Relaxed structures from a DFT study of the Σ65 (11 3 0)[001] symmetric tilt grain boundary in bcc Ta

They can include metastable forms and reference structures, such as a clean host or a free molecule. Learned potentials proposed many of the starting structures, and made any amorphous part.

One form of the boundary (Ta108), relaxed in r2SCAN:
108
Lattice="3.3048 0 0 1.6524 18.8404 0 0 0 31.7182" pbc="T T T"
Ta 2.479 1.231 -0.001
Ta 0.826 6.48 0.246
Ta 2.479 11.669 0.626
Ta 4.131 16.856 0.903
Ta 0.826 3.273 1.133
Ta 2.479 8.524 1.457
Ta 4.131 13.694 1.809
Ta 0.826 0.053 2.024
Ta 2.479 5.337 2.248
Ta 4.131 10.521 2.661
Ta 2.479 15.69 2.995
Ta 2.479 2.093 3.134
Ta 0.826 7.3 3.432
Ta 2.479 12.589 3.826
Ta 4.131 17.769 4.039
Ta 0.826 4.309 4.22
Ta 2.479 9.211 4.6
Ta 4.131 14.494 5.149
Ta 0.826 0.852 5.243
Ta 2.479 6.339 5.715
Ta 4.131 11.467 5.764
Ta 2.479 2.957 5.944
Ta 2.479 16.601 5.94
Ta 2.479 9.767 7.19
Ta 0.826 4.647 7.361
Ta 2.479 13.183 7.42
Ta 4.131 18.394 7.385
Ta 0.826 7.681 7.942
Ta 2.479 2.404 8.514
Ta 2.479 16.082 8.554
Ta 4.131 11.131 8.917
Ta 2.479 5.79 9.262
Ta 0.826 0.426 9.568
Ta 4.131 14.122 9.716
Ta 2.479 8.944 10.04
Ta 0.826 3.717 10.425
Ta 4.131 17.275 10.598
Ta 2.479 12.148 10.908
Ta 0.826 6.923 11.237
Ta 2.479 1.666 11.549
Ta 2.479 15.299 11.742
Ta 4.131 10.095 12.054
Ta 2.479 4.877 12.426
Ta 2.479 18.455 12.687
Ta 4.131 13.275 12.929
Ta 2.479 8.064 13.244
Ta 0.826 2.831 13.59
Ta 4.131 16.441 13.811
Ta 2.479 11.226 14.098
Ta 0.826 6.03 14.444
Ta 2.479 0.805 14.722
Ta 2.479 14.414 14.952
Ta 0.826 9.195 15.283
Ta 2.479 4.008 15.625
Ta 2.479 17.609 15.858
Ta 4.131 12.36 16.105
Ta 2.479 7.172 16.485
Ta 0.826 1.984 16.762
Ta 4.131 15.567 16.993
Ta 2.479 10.316 17.316
Ta 0.826 5.147 17.668
Ta 4.131 18.788 17.883
Ta 2.479 13.503 18.107
Ta 0.826 8.32 18.52
Ta 2.479 3.151 18.854
Ta 2.479 16.747 18.993
Ta 4.131 11.54 19.292
Ta 2.479 6.252 19.685
Ta 0.826 1.072 19.898
Ta 4.131 14.531 20.08
Ta 2.479 9.629 20.459
Ta 0.826 4.347 21.008
Ta 4.131 17.988 21.102
Ta 0.826 7.373 21.623
Ta 2.479 12.502 21.575
Ta 2.479 2.239 21.799
Ta 2.479 15.883 21.803
Ta 2.479 9.074 23.049
Ta 0.826 0.447 23.244
Ta 4.131 14.193 23.22
Ta 2.479 5.658 23.28
Ta 4.131 11.159 23.801
Ta 2.479 2.759 24.413
Ta 2.479 16.436 24.373
Ta 0.826 7.71 24.776
Ta 2.479 13.05 25.121
Ta 4.131 18.414 25.427
Ta 0.826 4.719 25.575
Ta 2.479 9.897 25.899
Ta 4.131 15.123 26.284
Ta 0.826 1.566 26.457
Ta 2.479 6.692 26.767
Ta 4.131 11.918 27.097
Ta 2.479 17.174 27.408
Ta 2.479 3.542 27.601
Ta 0.826 8.745 27.913
Ta 2.479 13.964 28.285
Ta 2.479 0.385 28.546
Ta 0.826 5.566 28.788
Ta 2.479 10.776 29.103
Ta 4.131 16.009 29.45
Ta 0.826 2.4 29.67
Ta 2.479 7.614 29.957
Ta 4.131 12.81 30.303
Ta 2.479 18.035 30.581
Ta 2.479 4.427 30.811
Ta 4.131 9.645 31.142
Ta 2.479 14.833 31.484

One form of the boundary (Ta106), relaxed in r2SCAN:
106
Lattice="3.3048 0 0 1.6524 18.8404 0 0 0 31.1565" pbc="T T T"
Ta 1.652 8.591 0.007
Ta 3.305 13.912 0.226
Ta 3.305 0.217 0.628
Ta 1.652 5.363 0.941
Ta 3.305 10.674 1.113
Ta 1.652 15.951 1.401
Ta 1.652 2.19 1.848
Ta 3.305 7.412 2.022
Ta 1.652 12.752 2.224
Ta 3.305 17.948 2.682
Ta 3.305 4.201 2.986
Ta 1.652 9.481 3.104
Ta 3.305 14.858 3.39
Ta 3.305 1.05 3.973
Ta 1.652 6.225 4.093
Ta 3.305 11.522 4.191
Ta 1.652 16.851 4.745
Ta 1.652 3.114 5.045
Ta 3.305 8.36 5.092
Ta 1.652 13.719 5.254
Ta 3.305 18.705 6.13
Ta 3.305 5.062 6.253
Ta 1.652 10.294 6.296
Ta 3.305 15.662 6.746
Ta 3.305 1.959 6.973
Ta 1.652 7.202 6.97
Ta 3.305 12.411 6.984
Ta 1.652 3.776 8.415
Ta 3.305 8.984 8.397
Ta 1.652 14.086 8.424
Ta 1.652 17.421 8.439
Ta 1.652 6.656 9.55
Ta 3.305 11.828 9.55
Ta 3.305 1.448 9.603
Ta 3.305 15.454 10.092
Ta 1.652 9.847 10.545
Ta 3.305 4.626 10.602
Ta 3.305 18.338 10.811
Ta 1.652 13.237 11.358
Ta 3.305 7.843 11.558
Ta 1.652 2.622 11.66
Ta 1.652 16.404 12.131
Ta 3.305 11.128 12.482
Ta 1.652 5.807 12.622
Ta 3.305 0.66 12.857
Ta 3.305 14.368 13.316
Ta 1.652 9.027 13.602
Ta 3.305 3.764 13.759
Ta 3.305 17.523 14.146
Ta 1.652 12.313 14.481
Ta 3.305 6.966 14.684
Ta 1.652 1.763 14.944
Ta 1.652 15.503 15.352
Ta 3.305 10.25 15.585
Ta 1.652 4.929 15.804
Ta 1.652 18.623 16.206
Ta 3.305 13.477 16.519
Ta 1.652 8.167 16.691
Ta 3.305 2.89 16.979
Ta 3.305 16.65 17.427
Ta 1.652 11.428 17.6
Ta 3.305 6.089 17.802
Ta 1.652 0.892 18.26
Ta 1.652 14.639 18.564
Ta 3.305 9.359 18.682
Ta 1.652 3.982 18.968
Ta 1.652 17.791 19.551
Ta 3.305 12.615 19.671
Ta 1.652 7.319 19.769
Ta 3.305 1.99 20.323
Ta 3.305 15.727 20.623
Ta 1.652 10.48 20.671
Ta 3.305 5.121 20.832
Ta 1.652 0.136 21.709
Ta 1.652 13.779 21.831
Ta 3.305 8.546 21.874
Ta 1.652 3.178 22.325
Ta 3.305 11.638 22.548
Ta 1.652 6.429 22.562
Ta 1.652 16.881 22.551
Ta 3.305 1.42 24.017
Ta 3.305 4.754 24.002
Ta 1.652 9.856 23.976
Ta 3.305 15.064 23.993
Ta 1.652 7.012 25.128
Ta 3.305 12.185 25.128
Ta 1.652 17.392 25.182
Ta 1.652 3.386 25.67
Ta 3.305 8.994 26.123
Ta 1.652 14.214 26.181
Ta 1.652 0.503 26.389
Ta 3.305 5.603 26.937
Ta 1.652 10.998 27.136
Ta 3.305 16.219 27.238
Ta 3.305 2.436 27.71
Ta 1.652 7.712 28.061
Ta 3.305 13.033 28.2
Ta 1.652 18.18 28.435
Ta 1.652 4.472 28.894
Ta 3.305 9.813 29.181
Ta 1.652 15.076 29.337
Ta 1.652 1.317 29.724
Ta 3.305 6.527 30.059
Ta 1.652 11.874 30.262
Ta 3.305 17.077 30.522
Ta 3.305 3.338 30.93

One form of the boundary (Ta202), relaxed in r2SCAN:
202
Lattice="6.6096 0 0 1.6524 18.8404 0 0 0 29.6976" pbc="T T T"
Ta 3.303 15.469 0.074
Ta 6.608 15.468 0.077
Ta 3.304 1.862 0.326
Ta 6.609 1.863 0.327
Ta 1.651 7.082 0.683
Ta 4.957 7.09 0.692
Ta 3.304 12.292 0.977
Ta 6.608 12.306 0.984
Ta 1.64 17.527 1.189
Ta 4.968 17.527 1.19
Ta 1.652 3.905 1.499
Ta 4.956 3.905 1.501
Ta 3.303 9.115 1.861
Ta 6.61 9.115 1.853
Ta 1.653 14.335 2.129
Ta 4.954 14.335 2.128
Ta 1.651 0.743 2.352
Ta 4.956 0.73 2.364
Ta 3.302 5.938 2.699
Ta 6.611 5.934 2.698
Ta 1.658 11.145 3.014
Ta 4.949 11.145 3.016
Ta 3.303 16.399 3.201
Ta 6.608 16.372 3.219
Ta 3.318 2.748 3.521
Ta 6.595 2.75 3.522
Ta 1.647 7.927 3.903
Ta 4.961 7.928 3.899
Ta 6.608 13.151 4.128
Ta 3.304 13.122 4.166
Ta 1.637 18.346 4.346
Ta 4.97 18.346 4.346
Ta 1.657 4.792 4.696
Ta 4.952 4.796 4.699
Ta 3.303 10.008 5.004
Ta 6.61 10.057 5.007
Ta 1.79 15.315 5.198
Ta 4.814 15.317 5.201
Ta 1.651 1.476 5.425
Ta 4.956 1.42 5.494
Ta 6.609 6.666 6.023
Ta 3.304 6.682 6.053
Ta 1.827 11.935 6.49
Ta 4.781 11.928 6.485
Ta 6.609 3.647 6.633
Ta 3.305 3.657 6.636
Ta 6.61 17.284 6.586
Ta 3.303 17.548 6.589
Ta 6.605 13.906 6.7
Ta 1.604 8.767 6.806
Ta 5.003 8.767 6.803
Ta 1.653 1.874 8.011
Ta 1.76 15.526 8.046
Ta 4.852 15.532 8.049
Ta 4.957 1.936 8.063
Ta 1.649 5.322 8.284
Ta 4.96 5.324 8.29
Ta 3.305 10.316 8.331
Ta 6.609 10.515 8.276
Ta 1.635 18.645 8.768
Ta 4.975 18.644 8.768
Ta 3.309 13.349 8.996
Ta 6.611 13.393 9.245
Ta 4.992 8.15 9.42
Ta 1.618 8.153 9.422
Ta 3.296 3.267 9.765
Ta 6.619 3.266 9.766
Ta 3.305 16.733 9.983
Ta 6.611 16.7 9.977
Ta 1.684 11.45 10.335
Ta 4.928 11.449 10.335
Ta 3.305 6.244 10.591
Ta 6.611 6.235 10.601
Ta 4.958 1.048 10.853
Ta 1.653 1.063 10.85
Ta 1.677 14.664 11.12
Ta 4.936 14.665 11.121
Ta 3.306 9.415 11.424
Ta 6.61 9.436 11.441
Ta 1.657 4.273 11.769
Ta 4.955 4.274 11.768
Ta 1.645 17.848 11.989
Ta 4.967 17.848 11.99
Ta 3.306 12.629 12.306
Ta 6.612 12.641 12.3
Ta 1.651 7.445 12.607
Ta 4.961 7.447 12.611
Ta 3.306 2.216 12.87
Ta 6.611 2.217 12.87
Ta 3.306 15.806 13.149
Ta 6.611 15.807 13.156
Ta 1.651 10.589 13.494
Ta 4.961 10.589 13.493
Ta 3.305 5.42 13.788
Ta 6.612 5.418 13.79
Ta 1.653 0.175 13.997
Ta 4.958 0.171 14.002
Ta 1.652 13.768 14.323
Ta 4.96 13.769 14.321
Ta 3.304 8.571 14.651
Ta 6.613 8.569 14.653
Ta 1.654 3.372 14.925
Ta 4.959 3.372 14.923
Ta 1.653 16.977 15.176
Ta 4.958 16.978 15.175
Ta 3.305 11.751 15.541
Ta 6.611 11.758 15.532
Ta 1.654 6.534 15.833
Ta 4.958 6.548 15.825
Ta 3.294 1.313 16.039
Ta 6.622 1.313 16.038
Ta 6.61 14.936 16.348
Ta 3.306 14.936 16.35
Ta 1.652 9.725 16.702
Ta 4.959 9.725 16.71
Ta 3.308 4.505 16.977
Ta 6.609 4.505 16.978
Ta 3.306 18.11 17.213
Ta 6.611 18.097 17.201
Ta 1.651 12.906 17.547
Ta 4.96 12.902 17.548
Ta 3.313 7.695 17.865
Ta 6.604 7.695 17.863
Ta 4.959 2.441 18.05
Ta 1.654 2.468 18.068
Ta 1.667 16.09 18.371
Ta 4.944 16.093 18.369
Ta 3.301 10.912 18.748
Ta 6.615 10.913 18.751
Ta 1.654 5.689 18.976
Ta 4.958 5.719 19.014
Ta 3.292 0.495 19.195
Ta 6.625 0.494 19.195
Ta 3.31 14.044 19.548
Ta 6.605 14.049 19.545
Ta 1.652 8.783 19.855
Ta 4.959 8.832 19.853
Ta 3.448 3.523 20.05
Ta 6.472 3.525 20.047
Ta 3.306 17.42 20.343
Ta 6.611 17.365 20.274
Ta 1.653 12.175 20.872
Ta 4.958 12.158 20.902
Ta 3.481 6.913 21.333
Ta 6.435 6.906 21.339
Ta 4.959 1.292 21.438
Ta 1.652 1.557 21.435
Ta 1.657 4.935 21.549
Ta 1.654 15.193 21.482
Ta 4.957 15.183 21.485
Ta 3.259 10.074 21.652
Ta 6.658 10.073 21.655
Ta 3.411 3.308 22.898
Ta 6.502 3.314 22.894
Ta 3.305 16.904 22.911
Ta 6.609 16.967 22.86
Ta 1.653 8.325 23.125
Ta 3.302 13.516 23.139
Ta 6.613 13.518 23.133
Ta 4.957 8.525 23.18
Ta 0.017 0.195 23.617
Ta 3.287 0.196 23.617
Ta 4.953 5.491 23.845
Ta 1.651 5.447 24.094
Ta 3.27 10.691 24.269
Ta 6.644 10.688 24.27
Ta 1.643 15.574 24.615
Ta 4.966 15.573 24.614
Ta 1.651 2.141 24.826
Ta 4.957 2.107 24.832
Ta 3.334 7.391 25.184
Ta 6.578 7.391 25.183
Ta 1.651 12.605 25.45
Ta 4.957 12.597 25.439
Ta 3.304 17.792 25.702
Ta 6.609 17.777 25.699
Ta 3.326 4.175 25.969
Ta 6.585 4.176 25.968
Ta 1.652 9.404 26.289
Ta 4.956 9.425 26.273
Ta 3.307 14.567 26.617
Ta 6.605 14.568 26.618
Ta 3.295 0.993 26.838
Ta 6.617 0.992 26.838
Ta 1.65 6.199 27.149
Ta 4.957 6.212 27.155
Ta 3.302 11.393 27.459
Ta 6.611 11.395 27.455
Ta 1.651 16.623 27.719
Ta 4.956 16.624 27.719
Ta 1.651 3.034 28.005
Ta 4.956 3.034 27.998
Ta 3.301 8.251 28.342
Ta 6.611 8.251 28.343
Ta 1.65 13.423 28.638
Ta 4.957 13.42 28.637
Ta 6.609 18.666 28.846
Ta 3.304 18.669 28.851
Ta 3.302 5.072 29.17
Ta 6.61 5.073 29.171
Ta 1.649 10.271 29.502
Ta 4.958 10.269 29.499

One form of the boundary (Ta102), relaxed in r2SCAN:
102
Lattice="3.3048 0 0 1.6524 18.8404 0 0 0 29.9739" pbc="T T T"
Ta 0.826 8.443 0.093
Ta 2.479 13.67 0.202
Ta 2.479 0.192 0.549
Ta 0.826 5.268 1.119
Ta 2.479 10.454 1.195
Ta 4.131 15.703 1.32
Ta 0.826 2.208 1.913
Ta 2.479 7.339 2.163
Ta 4.131 12.554 2.206
Ta 2.479 17.901 2.396
Ta 2.479 4.082 3.282
Ta 0.826 9.28 3.359
Ta 2.479 14.475 3.417
Ta 2.479 1.011 3.887
Ta 0.826 6.199 4.099
Ta 2.479 11.398 4.1
Ta 4.131 16.582 4.115
Ta 4.131 13.172 5.532
Ta 2.479 18.255 5.547
Ta 0.826 2.77 5.567
Ta 2.479 8.014 5.553
Ta 0.826 5.675 6.728
Ta 2.479 10.862 6.696
Ta 4.131 15.985 6.676
Ta 2.479 0.789 7.194
Ta 2.479 14.019 7.699
Ta 0.826 8.847 7.766
Ta 2.479 3.711 7.911
Ta 2.479 17.395 8.462
Ta 4.131 12.039 8.729
Ta 2.479 6.849 8.795
Ta 0.826 1.75 9.189
Ta 4.131 15.294 9.626
Ta 2.479 10.042 9.807
Ta 0.826 4.884 9.95
Ta 4.131 18.521 10.391
Ta 2.479 13.223 10.799
Ta 0.826 8.02 10.92
Ta 2.479 2.872 11.174
Ta 2.479 16.44 11.606
Ta 4.131 11.205 11.9
Ta 2.479 6.013 12.028
Ta 0.826 0.801 12.374
Ta 4.131 14.412 12.82
Ta 2.479 9.215 13.014
Ta 0.826 3.989 13.196
Ta 4.131 17.556 13.592
Ta 2.479 12.414 13.975
Ta 0.826 7.204 14.083
Ta 2.479 1.928 14.351
Ta 2.479 15.529 14.855
Ta 4.131 10.398 15.08
Ta 2.479 5.17 15.189
Ta 2.479 18.649 15.536
Ta 4.131 13.572 16.106
Ta 2.479 8.386 16.182
Ta 0.826 3.138 16.307
Ta 4.131 16.632 16.9
Ta 0.826 6.286 17.193
Ta 2.479 11.501 17.15
Ta 2.479 0.94 17.383
Ta 4.131 9.561 18.346
Ta 2.479 14.758 18.269
Ta 2.479 4.365 18.404
Ta 2.479 17.83 18.874
Ta 0.826 2.259 19.102
Ta 2.479 7.443 19.087
Ta 4.131 12.641 19.086
Ta 2.479 0.585 20.534
Ta 0.826 5.668 20.518
Ta 2.479 10.826 20.54
Ta 4.131 16.07 20.554
Ta 0.826 2.855 21.663
Ta 2.479 7.979 21.683
Ta 4.131 13.165 21.715
Ta 2.479 18.051 22.181
Ta 2.479 4.821 22.686
Ta 4.131 9.993 22.753
Ta 2.479 15.129 22.898
Ta 2.479 1.445 23.449
Ta 0.826 6.801 23.716
Ta 2.479 11.991 23.782
Ta 4.131 17.09 24.176
Ta 0.826 3.547 24.613
Ta 2.479 8.799 24.794
Ta 4.131 13.956 24.937
Ta 0.826 0.32 25.378
Ta 2.479 5.617 25.785
Ta 4.131 10.82 25.907
Ta 2.479 15.968 26.161
Ta 2.479 2.4 26.593
Ta 0.826 7.635 26.887
Ta 2.479 12.827 27.015
Ta 4.131 18.04 27.361
Ta 0.826 4.428 27.807
Ta 2.479 9.625 28.001
Ta 4.131 14.851 28.183
Ta 0.826 1.284 28.579
Ta 2.479 6.426 28.962
Ta 4.131 11.637 29.07
Ta 2.479 16.912 29.338
Ta 2.479 3.311 29.842

The cleaved cell (Ta108), relaxed in r2SCAN:
108
Lattice="3.3048 0 0 1.6524 18.8404 0 0 0 44.7182" pbc="T T F"
Ta 2.479 9.843 6.965
Ta 0.827 4.665 7.277
Ta 4.132 18.299 7.561
Ta 2.479 12.987 7.803
Ta 0.827 7.814 7.881
Ta 2.479 2.62 8.193
Ta 2.479 16.234 8.444
Ta 4.132 10.938 8.787
Ta 2.479 5.741 9.083
Ta 0.827 0.537 9.36
Ta 4.132 14.182 9.589
Ta 2.479 8.92 9.906
Ta 0.827 3.712 10.203
Ta 4.132 17.343 10.469
Ta 2.479 12.13 10.765
Ta 0.827 6.9 11.126
Ta 2.479 1.688 11.411
Ta 2.479 15.303 11.636
Ta 4.132 10.069 11.985
Ta 2.479 4.864 12.293
Ta 2.479 18.493 12.564
Ta 4.132 13.26 12.828
Ta 2.479 8.034 13.147
Ta 0.827 2.84 13.445
Ta 4.132 16.456 13.675
Ta 2.479 11.223 13.976
Ta 0.827 6.011 14.315
Ta 2.479 0.813 14.576
Ta 2.479 14.423 14.82
Ta 0.827 9.191 15.166
Ta 2.479 3.997 15.504
Ta 2.479 17.607 15.733
Ta 4.132 12.356 15.988
Ta 2.479 7.162 16.369
Ta 0.827 1.975 16.634
Ta 4.132 15.556 16.87
Ta 2.479 10.299 17.207
Ta 0.827 5.129 17.542
Ta 4.132 18.782 17.749
Ta 2.479 13.494 17.984
Ta 0.827 8.306 18.403
Ta 2.479 3.142 18.728
Ta 2.479 16.746 18.865
Ta 4.132 11.531 19.172
Ta 2.479 6.243 19.562
Ta 0.827 1.065 19.77
Ta 4.132 14.526 19.953
Ta 2.479 9.616 20.34
Ta 0.827 4.338 20.889
Ta 4.132 17.98 20.972
Ta 2.479 12.49 21.449
Ta 0.827 7.358 21.504
Ta 2.479 2.23 21.674
Ta 2.479 15.877 21.672
Ta 2.479 9.059 22.933
Ta 0.827 0.438 23.112
Ta 4.132 14.18 23.09
Ta 2.479 5.652 23.164
Ta 4.132 11.148 23.667
Ta 2.479 16.43 24.238
Ta 2.479 2.757 24.292
Ta 0.827 7.699 24.662
Ta 2.479 13.04 24.993
Ta 4.132 18.412 25.291
Ta 0.827 4.713 25.461
Ta 2.479 9.886 25.782
Ta 4.132 15.114 26.143
Ta 0.827 1.56 26.325
Ta 2.479 6.68 26.66
Ta 4.132 11.903 26.969
Ta 2.479 17.164 27.267
Ta 2.479 3.526 27.476
Ta 0.827 8.719 27.799
Ta 2.479 13.956 28.144
Ta 2.479 0.393 28.407
Ta 0.827 5.554 28.687
Ta 2.479 10.756 28.972
Ta 4.132 16.019 29.292
Ta 0.827 2.412 29.555
Ta 2.479 7.602 29.867
Ta 4.132 12.804 30.17
Ta 2.479 18.054 30.443
Ta 2.479 4.431 30.727
Ta 4.132 9.628 31.035
Ta 2.479 14.849 31.315
Ta 2.479 1.237 31.587
Ta 0.827 6.451 31.875
Ta 2.479 11.661 32.173
Ta 4.132 16.891 32.45
Ta 0.827 3.267 32.732
Ta 2.479 8.486 33.072
Ta 4.132 13.703 33.331
Ta 0.827 0.091 33.615
Ta 2.479 5.319 33.945
Ta 4.132 10.518 34.26
Ta 2.479 15.732 34.539
Ta 2.479 2.111 34.816
Ta 0.827 7.367 35.123
Ta 2.479 12.553 35.379
Ta 4.132 17.765 35.656
Ta 0.827 4.13 35.927
Ta 2.479 9.412 36.282
Ta 4.132 14.64 36.549
Ta 0.827 1.004 36.846
Ta 2.479 6.174 36.912
Ta 4.132 11.472 37.176
Ta 2.479 16.688 37.459
Ta 2.479 3.038 37.753

The cleaved cell (Ta108), relaxed in r2SCAN:
108
Lattice="3.3048 0 0 1.6524 18.8404 0 0 0 44.7182" pbc="T T F"
Ta 0.842 1.405 6.854
Ta 2.495 9.881 7.369
Ta 0.842 4.588 7.669
Ta 4.147 18.261 7.747
Ta 2.495 13.03 8.2
Ta 0.842 7.84 8.265
Ta 2.495 2.568 8.652
Ta 2.495 16.243 8.86
Ta 4.147 10.979 9.18
Ta 2.495 5.801 9.443
Ta 0.842 0.54 9.767
Ta 4.147 14.21 9.995
Ta 2.495 8.958 10.295
Ta 0.842 3.763 10.625
Ta 4.147 17.363 10.889
Ta 2.495 12.159 11.164
Ta 0.842 6.928 11.481
Ta 2.495 1.713 11.831
Ta 2.495 15.331 12.039
Ta 4.147 10.093 12.382
Ta 2.495 4.898 12.69
Ta 2.495 18.514 12.939
Ta 4.147 13.281 13.235
Ta 2.495 8.049 13.526
Ta 0.842 2.867 13.851
Ta 4.147 16.476 14.086
Ta 2.495 11.237 14.374
Ta 0.842 6.033 14.71
Ta 2.495 0.832 14.982
Ta 2.495 14.444 15.226
Ta 0.842 9.205 15.557
Ta 2.495 4.016 15.902
Ta 2.495 17.625 16.139
Ta 4.147 12.37 16.384
Ta 2.495 7.181 16.768
Ta 0.842 1.996 17.042
Ta 4.147 15.576 17.265
Ta 2.495 10.318 17.602
Ta 0.842 5.15 17.948
Ta 4.147 18.803 18.15
Ta 2.495 13.513 18.383
Ta 0.842 8.327 18.802
Ta 2.495 3.16 19.133
Ta 2.495 16.767 19.268
Ta 4.147 11.546 19.568
Ta 2.495 6.263 19.966
Ta 0.842 1.084 20.172
Ta 4.147 14.544 20.35
Ta 2.495 9.632 20.743
Ta 0.842 4.357 21.291
Ta 4.147 18.002 21.376
Ta 2.495 12.508 21.846
Ta 0.842 7.374 21.908
Ta 2.495 2.253 22.08
Ta 2.495 15.897 22.07
Ta 2.495 9.071 23.337
Ta 0.842 0.459 23.516
Ta 4.147 14.197 23.487
Ta 2.495 5.662 23.568
Ta 4.147 11.164 24.059
Ta 2.495 16.447 24.636
Ta 2.495 2.767 24.697
Ta 0.842 7.708 25.067
Ta 2.495 13.056 25.386
Ta 4.147 18.427 25.691
Ta 0.842 4.724 25.871
Ta 2.495 9.899 26.176
Ta 4.147 15.128 26.539
Ta 0.842 1.57 26.732
Ta 2.495 6.687 27.069
Ta 4.147 11.917 27.359
Ta 2.495 17.179 27.664
Ta 2.495 3.535 27.889
Ta 0.842 8.728 28.193
Ta 2.495 13.973 28.536
Ta 2.495 0.405 28.82
Ta 0.842 5.561 29.091
Ta 2.495 10.769 29.358
Ta 4.147 16.035 29.694
Ta 0.842 2.42 29.972
Ta 2.495 7.609 30.263
Ta 4.147 12.818 30.557
Ta 2.495 18.065 30.851
Ta 2.495 4.426 31.146
Ta 4.147 9.641 31.413
Ta 2.495 14.862 31.71
Ta 2.495 1.248 31.985
Ta 0.842 6.454 32.27
Ta 2.495 11.672 32.561
Ta 4.147 16.905 32.848
Ta 0.842 3.28 33.188
Ta 2.495 8.495 33.431
Ta 4.147 13.712 33.723
Ta 0.842 0.115 34.061
Ta 2.495 5.316 34.367
Ta 4.147 10.521 34.648
Ta 2.495 15.739 34.927
Ta 2.495 2.159 35.239
Ta 0.842 7.349 35.482
Ta 2.495 12.552 35.768
Ta 4.147 17.76 36.041
Ta 0.842 4.208 36.389
Ta 2.495 9.428 36.659
Ta 0.842 0.965 37.025
Ta 4.147 14.632 36.953
Ta 2.495 6.272 37.278
Ta 4.147 11.474 37.572
Ta 2.495 16.663 37.864
